Relaxed structures from a DFT study of an N dangling bond (backed by three Al) near the interface of Al2O3 on Al0.25Ga0.75N(0001)

They can include metastable forms and reference structures, such as a clean host or a free molecule. Learned potentials proposed many of the starting structures, and made any amorphous part.

A reaction's end (Al71Ga56H5N75O79, net moment 1 μB), relaxed in HSE06 under constraints:
286
Lattice="11.4785 0 0 -0.4415 11.47 0 -0.3357 -0.4538 23.5157" pbc="T T T"
N 3.488 0.887 0.017
N 5.579 3.176 0.031
N 8.722 2.4 0.147
N 2.528 3.999 0.122
N 10.952 4.8 0.122
N 7.84 5.493 0.072
N 0.802 10.094 0.069
N 0.354 1.685 0.207
N 4.705 6.292 0.211
N 6.918 8.588 0.185
N 1.731 7.083 0.287
N 10.037 7.848 0.327
N 3.94 9.327 0.255
N 9.113 10.925 0.331
N 6.528 0.165 0.522
Al 5.163 1.464 0.743
Ga 2.18 2.18 0.728
Ga 7.347 3.719 0.69
Ga 10.476 3.011 0.756
Ga 4.319 4.463 0.766
Ga 1.223 5.256 0.811
Ga 9.568 6.004 0.809
Ga 6.536 6.761 0.782
Ga 2.566 10.626 0.764
Ga 10.956 11.34 0.812
Al 8.294 0.725 0.903
Al 3.48 7.574 0.854
Ga 0.351 8.355 0.856
Ga 8.66 9.097 0.9
Al 5.658 9.818 0.867
N 5.153 1.408 2.693
N 2.146 2.171 2.704
N 10.512 2.974 2.708
N 7.393 3.725 2.69
N 4.312 4.492 2.726
N 6.519 6.797 2.738
N 3.392 7.561 2.74
N 2.548 10.671 2.726
N 8.257 0.689 2.783
N 1.237 5.304 2.763
N 9.608 6.015 2.765
N 0.388 8.308 2.797
N 8.72 9.092 2.817
N 5.652 9.877 2.76
N 10.947 11.371 2.755
Al 6.499 0.184 3.318
Al 3.433 0.933 3.346
Ga 5.634 3.199 3.328
Ga 2.546 3.976 3.347
Ga 0.359 1.699 3.357
Ga 8.734 2.482 3.364
Ga 10.946 4.75 3.382
Ga 7.828 5.502 3.358
Ga 4.748 6.285 3.353
Al 1.677 7.046 3.378
Ga 10.064 7.808 3.384
Ga 6.951 8.575 3.41
Ga 3.861 9.366 3.354
Ga 0.806 10.117 3.4
Ga 9.165 10.888 3.402
N 6.519 0.179 5.232
N 3.398 0.897 5.261
N 0.309 1.723 5.315
N 8.781 2.48 5.321
N 5.643 3.217 5.285
N 2.542 3.977 5.299
N 10.925 4.707 5.342
N 7.809 5.544 5.313
N 4.792 6.315 5.311
N 1.662 7.036 5.277
N 10.033 7.838 5.335
N 3.835 9.387 5.304
N 0.823 10.127 5.346
N 6.987 8.561 5.361
N 9.172 10.837 5.353
Ga 8.281 0.68 5.92
Ga 5.175 1.428 5.896
Ga 2.093 2.194 5.947
Al 10.503 2.959 5.949
Ga 7.413 3.735 5.921
Ga 4.317 4.507 5.893
Ga 9.602 6.026 5.921
Al 6.528 6.805 5.91
Ga 3.427 7.582 5.916
Ga 0.345 8.328 5.937
Al 8.733 9.085 5.934
Ga 5.631 9.871 5.909
Al 2.548 10.632 5.927
Ga 11.388 -0.08 5.965
Ga 1.221 5.254 5.95
N 5.16 1.446 7.85
N 4.269 4.497 7.833
N 6.533 6.807 7.798
N 8.753 9.099 7.83
N 2.566 10.608 7.827
N -0.057 -0.05 7.922
N 8.284 0.706 7.882
N 2.058 2.229 7.924
N 10.499 2.906 7.86
N 7.437 3.702 7.872
N 1.251 5.227 7.927
N 9.618 6.012 7.863
N 3.433 7.623 7.869
N 0.348 8.316 7.887
N 5.585 9.878 7.859
Ga 5.626 3.235 8.437
Ga 4.758 6.299 8.414
Ga 6.96 8.619 8.436
Ga 6.501 0.193 8.499
Ga 3.396 0.923 8.508
Al 0.33 1.69 8.543
Al 8.748 2.45 8.458
Al 2.572 3.971 8.479
Ga 10.907 4.719 8.504
Ga 7.841 5.524 8.467
Ga 1.679 7.054 8.506
Ga 10.058 7.794 8.504
Al 3.857 9.38 8.466
Ga 0.809 10.095 8.536
Ga 9.194 10.887 8.498
N 8.777 2.472 10.341
N 4.77 6.279 10.333
N 5.604 3.271 10.374
N 2.652 3.981 10.39
N 7.811 5.538 10.416
N 6.939 8.7 10.371
N 3.855 9.415 10.364
N 9.216 10.885 10.446
N 6.462 0.207 10.462
N 3.368 0.893 10.478
N 0.304 1.683 10.495
N 10.876 4.7 10.475
N 1.694 7.029 10.48
N 10.062 7.76 10.452
N 0.851 10.044 10.502
Ga 7.404 3.717 10.915
Ga 1.234 5.201 10.889
Ga 5.124 1.514 11.024
Al 10.458 2.933 11.04
Al 4.384 4.562 10.984
Ga 6.505 6.868 10.956
Ga 3.497 7.598 10.968
Ga 8.748 9.108 10.997
Al 5.595 9.909 10.984
Ga 8.283 0.69 11.053
Ga 2.085 2.231 11.064
Ga 0.341 8.256 11.143
Al 2.554 10.602 11.108
Ga -0.058 -0.183 11.181
Ga 9.539 6.011 11.169
H 8.323 0.722 12.593
O 7.335 3.365 12.748
O 4.737 4.76 12.749
O 1.155 4.989 12.719
O 6.607 7.349 12.72
O 5.335 9.907 12.725
O 4.739 2.02 12.844
O 3.882 7.48 12.77
O 9.076 8.959 12.819
O 10.405 2.976 12.866
O 2.594 10.788 12.905
O 1.878 2.427 12.988
O 9.007 6.112 13.004
O 0.238 7.874 13.046
O -0.238 10.728 12.988
Al 5.692 3.381 13.624
Al 8.165 7.647 13.554
Al 8.757 2.845 13.745
Al 0.511 3.561 13.664
Al 5.328 8.292 13.689
Al 3.996 6.039 13.793
Al 0.836 6.37 13.783
Al 4.168 10.733 13.83
Al 10.581 9.194 13.942
Al 3.327 2.158 13.981
Al 1.142 11.153 14.187
O 8.695 1.277 14.624
O -0.366 5.355 14.595
O 2.412 6.168 14.644
O 6.973 8.56 14.749
O 5.548 0.398 14.814
O 4.154 3.524 14.842
Al 9.332 5.703 14.791
O 5.11 6.778 14.907
O 4.249 9.304 14.862
O 3.104 0.684 14.991
O 9.025 3.953 15.046
O 9.595 7.6 14.986
O 0.444 0.798 15.066
O 6.695 2.906 15.082
O 0.75 9.648 15.12
O 9.484 10.193 15.112
Al 10.172 0.445 15.259
Al 7.049 1.08 15.434
O 0.841 3.351 15.398
O 7.524 5.849 15.528
Al 8.015 9.537 15.834
Al 6.515 7.237 16
Al 7.504 4.136 16.177
Al -0.12 4.74 16.326
Al 4.519 0.748 16.352
Al 2.358 6.344 16.415
O 7.275 11.003 16.402
Al 0.549 1.93 16.555
Al 4.354 3.855 16.583
Al 4.031 9.024 16.55
O 2.515 8.097 16.723
O 10.313 1.282 16.781
O 9.748 5.688 16.814
Al 0.991 9.106 16.768
O 0.743 6.137 16.866
Al 9.645 7.468 16.906
O 6.156 1.324 17.035
O 7.988 8.17 16.975
O 3.821 2.261 17.131
O 5.932 4.412 17.226
O 5.311 7.942 17.214
O 3.269 5.107 17.283
O 10.808 8.772 17.295
O 3.954 10.654 17.295
O -0.209 3.41 17.552
O 8.491 3.703 17.663
Al 7.165 0.27 17.927
Al 9.608 2.384 17.949
O 1.509 1.331 17.998
O 1.563 9.805 18.358
O 8.484 1.1 18.641
Al 9.079 5.244 18.556
Al 3.249 2.233 18.802
O 9.721 7.109 18.855
Al 5.058 7.578 18.934
Al 5.886 4.548 19.043
Al 10.282 9.215 18.964
Al 1.52 -0.084 19.099
O 5.901 10.695 19.095
O 2.097 3.592 19.214
Al 2.923 5.217 19.241
O 3.731 8.72 19.249
O 8.683 10.017 19.198
Al 4.071 10.559 19.209
O -0.636 10.928 19.177
Al 0.268 3.366 19.336
O 4.642 5.917 19.293
O 1.68 6.559 19.355
O 3.391 0.529 19.463
O 10.543 2.066 19.483
O 4.77 3.207 19.529
O 10.642 4.846 19.495
Al 1.937 8.363 19.524
Al 9.839 0.39 19.558
O 7.524 5.112 19.574
Al -0.189 6.575 19.687
Al 7.114 9.582 19.715
O 6.481 7.999 19.802
O 0.111 8.428 19.945
O 1.572 -0.345 21.018
O 6.749 2.121 21.158
O 0.541 3.53 21.22
O 3.04 5.036 21.176
O 3.934 10.51 21.163
O 9.272 0.528 21.284
O 2.031 8.574 21.347
O 3.402 2.202 21.429
Al 5.205 2.894 21.408
O 5.779 4.7 21.429
Al 3.17 0.373 21.547
O 8.947 3.784 21.482
Al 7.583 5.042 21.511
O 10.813 6.295 21.456
O 7.269 9.629 21.481
O 8.015 6.833 21.606
O 4.81 7.56 21.6
O 10.028 9.202 21.628
Al 0.468 9.518 21.632
Al 10.598 4.479 21.722
H 6.421 0.495 21.837
Al 8.36 2.065 21.769
Al 2.233 3.554 21.752
Al 6.618 7.978 21.753
Al 4.452 5.821 21.86
Al 3.653 8.917 21.904
Al 9.621 7.463 22.014
Al 8.743 10.395 22.027
H 6.321 -0.051 22.421
H 0.014 1.208 22.703
H 1.364 6.655 22.784

A reaction's end (Al71Ga56H5N75O79, net moment 1 μB), relaxed in HSE06:
286
Lattice="11.4785 0 0 -0.4415 11.47 0 -0.3357 -0.4538 23.5157" pbc="T T T"
N 3.501 0.886 0.008
N 5.58 3.181 0.034
N 2.526 4.007 0.129
N 10.953 4.8 0.128
N 7.842 5.496 0.071
N 0.805 10.092 0.065
N 0.362 1.685 0.204
N 8.73 2.399 0.154
N 4.709 6.289 0.21
N 6.92 8.592 0.188
N 6.545 0.153 0.332
N 1.734 7.083 0.289
N 10.04 7.846 0.328
N 3.946 9.323 0.259
N 9.119 10.922 0.327
Al 5.179 1.455 0.714
Ga 2.192 2.179 0.717
Ga 7.35 3.722 0.687
Ga 10.486 3.009 0.761
Ga 4.32 4.464 0.767
Ga 1.223 5.26 0.819
Ga 9.569 6.004 0.813
Ga 6.536 6.763 0.781
Ga 2.57 10.628 0.755
Ga 10.961 11.34 0.807
Al 8.29 0.716 0.886
Al 3.485 7.571 0.856
Ga 0.355 8.356 0.854
Ga 8.665 9.094 0.9
Al 5.663 9.829 0.868
N 5.173 1.394 2.667
N 2.155 2.169 2.697
N 10.516 2.97 2.71
N 7.397 3.725 2.686
N 4.316 4.488 2.727
N 6.521 6.798 2.737
N 3.397 7.559 2.741
N 2.551 10.669 2.719
N 8.243 0.683 2.762
N 1.238 5.303 2.768
N 9.61 6.014 2.767
N 0.392 8.308 2.796
N 8.723 9.091 2.817
N 5.658 9.888 2.753
N 10.948 11.371 2.751
Al 6.501 0.182 3.335
Al 3.445 0.931 3.332
Ga 5.638 3.191 3.318
Ga 2.55 3.974 3.345
Ga 3.865 9.366 3.349
Ga 0.368 1.697 3.354
Ga 8.734 2.476 3.354
Ga 10.948 4.748 3.384
Ga 7.829 5.502 3.357
Ga 4.752 6.281 3.353
Al 1.68 7.046 3.379
Ga 10.067 7.807 3.383
Ga 6.952 8.577 3.407
Ga 0.81 10.117 3.396
Ga 9.164 10.889 3.393
N 6.523 0.178 5.238
N 3.406 0.897 5.252
N 0.314 1.721 5.312
N 8.784 2.476 5.313
N 5.646 3.212 5.277
N 2.545 3.975 5.298
N 10.928 4.706 5.343
N 7.811 5.542 5.312
N 4.795 6.313 5.311
N 1.665 7.035 5.278
N 10.036 7.837 5.335
N 3.84 9.386 5.3
N 0.827 10.127 5.343
N 9.174 10.838 5.346
N 6.99 8.561 5.357
Ga 8.287 0.679 5.923
Ga 5.177 1.428 5.898
Ga 2.099 2.191 5.943
Al 10.506 2.957 5.945
Ga 7.416 3.732 5.916
Ga 4.321 4.504 5.889
Ga 1.224 5.252 5.949
Ga 9.605 6.025 5.921
Al 6.531 6.804 5.909
Ga 3.43 7.581 5.915
Ga 0.348 8.328 5.936
Al 8.736 9.085 5.931
Ga 5.633 9.868 5.911
Al 2.553 10.632 5.923
Ga -0.087 -0.081 5.961
N 4.273 4.495 7.831
N 6.537 6.806 7.797
N 8.756 9.099 7.827
N 2.57 10.607 7.824
N -0.054 -0.051 7.919
N 8.288 0.705 7.882
N 5.163 1.445 7.85
N 2.062 2.227 7.922
N 10.502 2.904 7.857
N 7.44 3.7 7.869
N 1.254 5.225 7.926
N 9.621 6.011 7.862
N 3.436 7.622 7.868
N 0.352 8.316 7.885
N 5.589 9.876 7.86
Ga 5.63 3.234 8.437
Ga 4.761 6.297 8.412
Ga 6.964 8.618 8.435
Ga 6.504 0.192 8.499
Ga 3.399 0.921 8.508
Al 0.334 1.689 8.541
Al 8.752 2.449 8.458
Al 2.575 3.969 8.477
Ga 10.91 4.718 8.503
Ga 7.844 5.522 8.466
Ga 1.683 7.053 8.505
Ga 10.061 7.793 8.503
Al 3.86 9.379 8.466
Ga 0.813 10.095 8.535
Ga 9.198 10.886 8.498
N 8.78 2.471 10.341
N 4.773 6.277 10.332
N 5.607 3.27 10.374
N 2.655 3.98 10.389
N 7.814 5.536 10.414
N 6.943 8.699 10.37
N 3.858 9.415 10.363
N 9.219 10.884 10.446
N 6.465 0.207 10.462
N 3.37 0.892 10.478
N 0.307 1.682 10.493
N 10.878 4.698 10.474
N 1.698 7.028 10.479
N 10.066 7.759 10.451
N 0.855 10.044 10.501
Ga 7.408 3.716 10.916
Ga 1.237 5.199 10.889
Ga 5.126 1.513 11.025
Al 10.461 2.932 11.041
Al 4.387 4.561 10.984
Ga 6.508 6.866 10.955
Ga 3.5 7.597 10.967
Ga 8.752 9.107 10.997
Al 5.598 9.908 10.984
Ga 8.286 0.689 11.054
Ga 2.088 2.23 11.065
Ga 0.344 8.254 11.143
Al 2.558 10.601 11.109
Ga -0.054 -0.183 11.181
Ga 9.541 6.01 11.169
H 8.325 0.719 12.594
O 7.337 3.364 12.748
O 1.155 4.987 12.718
O 6.613 7.348 12.719
O 5.339 9.905 12.725
O 4.74 2.02 12.844
O 4.738 4.758 12.751
O 3.888 7.479 12.768
O 9.081 8.959 12.819
O 10.407 2.974 12.867
O 2.598 10.787 12.906
O 1.88 2.426 12.989
O 9.009 6.11 13.004
O 0.241 7.872 13.046
O -0.233 10.73 12.988
Al 5.693 3.38 13.627
Al 8.171 7.647 13.553
Al 8.758 2.846 13.749
Al 0.512 3.56 13.668
Al 5.334 8.29 13.689
Al 3.999 6.04 13.792
Al 0.837 6.368 13.784
Al 4.172 10.729 13.831
Al 10.587 9.196 13.942
Al 3.329 2.157 13.983
Al 1.145 11.154 14.19
O 8.699 1.276 14.625
O -0.365 5.348 14.593
O 2.415 6.167 14.641
O 6.978 8.558 14.748
O 5.548 0.397 14.814
O 4.158 3.519 14.848
Al 9.333 5.701 14.794
O 5.114 6.777 14.905
O 4.256 9.301 14.863
O 3.104 0.684 14.995
O 9.598 7.596 14.986
O 0.447 0.795 15.073
O 6.7 2.905 15.081
O 9.027 3.951 15.051
O 0.751 9.647 15.12
O 9.487 10.192 15.112
Al 10.175 0.444 15.264
Al 7.05 1.079 15.432
O 0.844 3.346 15.402
O 7.525 5.845 15.535
Al 8.018 9.537 15.833
Al 6.519 7.236 16
Al 7.503 4.132 16.183
Al -0.118 4.736 16.326
Al 4.518 0.749 16.356
Al 2.359 6.344 16.411
O 7.279 11.004 16.4
Al 0.556 1.926 16.564
Al 4.354 3.851 16.591
Al 4.035 9.019 16.552
O 2.516 8.097 16.717
O 10.317 1.275 16.788
O 9.749 5.689 16.817
Al 0.993 9.107 16.769
O 0.743 6.138 16.856
Al 9.649 7.47 16.906
O 6.158 1.326 17.032
O 7.992 8.172 16.976
O 3.819 2.258 17.143
O 5.932 4.4 17.238
O 5.317 7.936 17.215
O 3.273 5.113 17.281
O 10.81 8.776 17.298
O 3.956 10.651 17.293
O -0.208 3.407 17.552
O 8.492 3.701 17.667
Al 7.167 0.273 17.923
O 1.514 1.326 18.015
Al 9.611 2.383 17.951
O 1.568 9.802 18.36
O 8.488 1.096 18.645
Al 9.078 5.244 18.556
Al 3.251 2.232 18.822
O 9.722 7.118 18.858
Al 5.065 7.569 18.935
Al 10.281 9.21 18.972
Al 1.527 -0.092 19.114
Al 5.884 4.533 19.061
O 5.902 10.697 19.085
O 2.093 3.603 19.202
Al 2.917 5.223 19.239
O 3.732 8.706 19.235
O 8.684 10.017 19.22
Al 4.077 10.546 19.205
O -0.631 10.923 19.191
Al 0.268 3.372 19.337
O 4.645 5.908 19.298
O 1.673 6.561 19.345
O 3.412 0.52 19.475
O 10.544 2.068 19.488
O 4.777 3.183 19.541
O 10.639 4.851 19.488
Al 1.939 8.359 19.523
Al 9.845 0.39 19.56
O 7.525 5.112 19.579
Al -0.19 6.576 19.687
Al 7.107 9.596 19.722
O 6.482 8.01 19.81
O 0.114 8.429 19.95
O 1.607 -0.359 21.017
O 6.788 2.129 21.161
O 0.529 3.544 21.219
O 3.026 5.053 21.175
O 3.958 10.462 21.16
O 9.29 0.525 21.292
O 2.034 8.551 21.349
O 3.331 2.229 21.412
Al 5.187 2.84 21.416
O 5.778 4.675 21.424
Al 3.228 0.385 21.527
H 5.586 0.97 21.45
O 8.948 3.785 21.488
Al 7.577 5.042 21.513
O 10.81 6.295 21.456
O 7.232 9.671 21.495
O 8.009 6.84 21.608
O 4.817 7.544 21.602
O 10.022 9.194 21.626
Al 0.481 9.516 21.628
Al 10.594 4.486 21.73
Al 8.396 2.058 21.785
Al 2.212 3.577 21.76
Al 6.614 7.988 21.756
Al 4.458 5.804 21.856
Al 3.651 8.887 21.91
Al 9.62 7.46 22.017
Al 8.746 10.388 22.023
H 0.022 1.208 22.7
H 6.234 -0.343 22.825
H 1.372 6.654 22.786
